Relaxed structures from a DFT study of Pb at the Σ9 (221)[1-10] symmetric tilt grain boundary in fcc Au

They can include metastable forms and reference structures, such as a clean host or a free molecule. Learned potentials proposed many of the starting structures, and made any amorphous part.

A slab (Au113Pb), relaxed in r2SCAN with the first 18 atoms held:
114
Lattice="8.7493 0 0 0 8.7493 0 0 0 38.35" pbc="T T F"
Au 0.727 2.721 17.349
Au 3.644 2.721 17.349
Au 6.56 2.721 17.349
Au 2.186 0.274 17.906
Au 5.102 0.274 17.906
Au 8.019 0.274 17.906
Au 0.727 6.65 18.566
Au 3.644 6.65 18.566
Au 6.56 6.65 18.566
Au 2.186 2.276 19.787
Au 5.102 2.276 19.787
Au 8.019 2.276 19.787
Au 0.727 4.649 20.447
Au 3.644 4.649 20.447
Au 6.56 4.649 20.447
Au 2.186 7.096 21.004
Au 5.102 7.096 21.004
Au 8.019 7.096 21.004
Au 0.707 6.417 6.502
Au 3.622 6.417 6.499
Au 6.539 6.417 6.5
Au 2.164 4.075 6.951
Au 5.081 4.076 6.955
Au 7.998 4.075 6.952
Au 0.707 1.789 7.597
Au 3.623 1.79 7.598
Au 6.539 1.79 7.6
Au 2.165 8.182 8.159
Au 5.081 8.182 8.159
Au 7.997 8.182 8.16
Au 0.703 5.664 9.169
Au 3.619 5.666 9.167
Au 6.536 5.666 9.167
Au 2.163 3.209 9.757
Au 5.079 3.21 9.757
Au 7.996 3.209 9.756
Au 0.708 0.76 10.356
Au 3.623 0.761 10.356
Au 6.54 0.76 10.357
Au 2.165 7.139 11.105
Au 5.081 7.14 11.104
Au 7.997 7.139 11.105
Au 0.713 4.649 11.825
Au 6.545 4.65 11.823
Au 3.629 4.651 11.824
Au 2.173 2.208 12.462
Au 5.09 2.208 12.461
Au 8.007 2.208 12.462
Au 0.716 8.536 13.153
Au 3.632 8.536 13.151
Au 6.549 8.536 13.153
Au 2.178 6.082 13.848
Au 5.095 6.082 13.847
Au 8.01 6.082 13.849
Au 0.721 3.668 14.571
Au 3.639 3.667 14.568
Au 6.554 3.667 14.569
Au 2.181 1.248 15.195
Au 5.097 1.248 15.194
Au 8.013 1.248 15.195
Au 0.724 7.525 15.861
Au 3.64 7.525 15.859
Au 6.556 7.526 15.86
Au 2.187 5.077 16.67
Au 5.102 5.078 16.669
Au 8.018 5.078 16.673
Au 0.725 0.702 21.675
Au 3.643 0.702 21.683
Au 6.561 0.702 21.683
Au 2.178 3.154 22.493
Au 5.096 3.152 22.492
Au 8.013 3.153 22.493
Au 0.719 5.628 23.161
Au 3.636 5.628 23.163
Au 6.554 5.628 23.162
Au 2.174 8.044 23.784
Au 5.094 8.042 23.788
Au 8.015 8.043 23.787
Au 0.717 1.711 24.503
Au 3.634 1.711 24.503
Au 6.549 1.711 24.503
Au 2.171 4.171 25.197
Au 5.087 4.167 25.2
Au 8.007 4.171 25.196
Au 0.714 6.592 25.919
Au 3.625 6.59 25.902
Au 6.551 6.59 25.897
Au 2.167 0.276 26.527
Au 5.089 0.275 26.529
Au 8.009 0.278 26.527
Au 0.708 2.779 27.242
Au 3.62 2.773 27.243
Au 6.544 2.773 27.243
Au 2.16 5.148 28.002
Au 5.086 5.145 27.991
Au 8.005 5.145 28.003
Au 3.614 7.59 28.608
Au 6.547 7.589 28.609
Au 0.707 7.63 28.678
Au 2.15 1.292 29.183
Au 5.08 1.289 29.17
Au 8.008 1.29 29.18
Au 0.71 3.797 30.204
Au 3.613 3.777 30.173
Au 6.553 3.777 30.176
Au 8.014 6.183 30.746
Au 5.082 6.119 30.751
Au 2.151 6.184 30.75
Au 3.639 8.435 31.389
Au 6.529 8.434 31.391
Au 5.083 2.033 31.84
Au 8.033 1.982 31.849
Au 2.136 1.982 31.853
Pb 0.709 8.193 32.418

A slab (Au114), relaxed in r2SCAN with the first 18 atoms held:
114
Lattice="8.7493 0 0 0 8.7493 0 0 0 38.35" pbc="T T F"
Au 0.727 2.721 17.349
Au 3.644 2.721 17.349
Au 6.56 2.721 17.349
Au 2.186 0.274 17.906
Au 5.102 0.274 17.906
Au 8.019 0.274 17.906
Au 0.727 6.65 18.566
Au 3.644 6.65 18.566
Au 6.56 6.65 18.566
Au 2.186 2.276 19.787
Au 5.102 2.276 19.787
Au 8.019 2.276 19.787
Au 0.727 4.649 20.447
Au 3.644 4.649 20.447
Au 6.56 4.649 20.447
Au 2.186 7.096 21.004
Au 5.102 7.096 21.004
Au 8.019 7.096 21.004
Au 0.722 6.425 6.498
Au 3.638 6.425 6.498
Au 6.555 6.426 6.498
Au 2.18 4.083 6.949
Au 5.097 4.084 6.949
Au 8.013 4.084 6.949
Au 0.722 1.798 7.596
Au 3.639 1.798 7.596
Au 6.555 1.798 7.596
Au 2.18 8.19 8.157
Au 5.097 8.19 8.158
Au 8.013 8.19 8.157
Au 0.717 5.673 9.166
Au 3.634 5.673 9.166
Au 6.55 5.673 9.166
Au 2.177 3.216 9.754
Au 5.093 3.216 9.755
Au 8.01 3.216 9.754
Au 0.721 0.766 10.355
Au 3.638 0.766 10.355
Au 6.554 0.766 10.355
Au 2.178 7.145 11.104
Au 5.094 7.145 11.104
Au 8.011 7.145 11.104
Au 0.724 4.655 11.823
Au 3.641 4.655 11.823
Au 6.557 4.655 11.823
Au 2.185 2.213 12.459
Au 5.102 2.213 12.459
Au 8.018 2.213 12.459
Au 0.726 8.54 13.152
Au 3.643 8.54 13.152
Au 6.559 8.54 13.152
Au 2.186 6.085 13.848
Au 5.102 6.085 13.848
Au 8.019 6.085 13.848
Au 0.729 3.67 14.569
Au 3.645 3.67 14.569
Au 6.561 3.67 14.569
Au 2.187 1.251 15.194
Au 5.103 1.251 15.194
Au 8.019 1.251 15.194
Au 0.728 7.527 15.86
Au 3.645 7.527 15.86
Au 6.561 7.527 15.86
Au 2.187 5.077 16.672
Au 5.103 5.077 16.672
Au 8.02 5.077 16.672
Au 0.728 0.704 21.681
Au 3.644 0.704 21.681
Au 6.561 0.703 21.68
Au 2.184 3.154 22.493
Au 5.1 3.154 22.493
Au 8.017 3.154 22.493
Au 0.725 5.628 23.159
Au 3.641 5.628 23.159
Au 6.558 5.628 23.159
Au 2.183 8.048 23.784
Au 5.1 8.048 23.784
Au 8.016 8.048 23.784
Au 0.723 1.714 24.505
Au 3.639 1.714 24.505
Au 6.556 1.714 24.504
Au 2.178 4.17 25.201
Au 5.095 4.17 25.2
Au 8.011 4.17 25.2
Au 0.72 6.592 25.894
Au 3.637 6.592 25.894
Au 6.553 6.592 25.893
Au 2.175 0.285 26.529
Au 5.092 0.285 26.53
Au 8.008 0.285 26.53
Au 0.711 2.777 27.249
Au 3.628 2.777 27.249
Au 6.544 2.776 27.249
Au 2.169 5.148 27.999
Au 5.085 5.148 27.998
Au 8.002 5.148 27.998
Au 0.708 7.598 28.599
Au 3.624 7.598 28.599
Au 6.541 7.598 28.599
Au 2.167 1.304 29.185
Au 5.083 1.305 29.187
Au 8 1.305 29.187
Au 0.705 3.824 30.195
Au 3.622 3.824 30.195
Au 6.539 3.824 30.195
Au 2.164 6.181 30.758
Au 5.08 6.181 30.757
Au 7.996 6.18 30.758
Au 0.704 8.466 31.404
Au 3.622 8.466 31.404
Au 6.538 8.467 31.403
Au 2.162 2.058 31.851
Au 5.079 2.059 31.853
Au 7.995 2.06 31.854
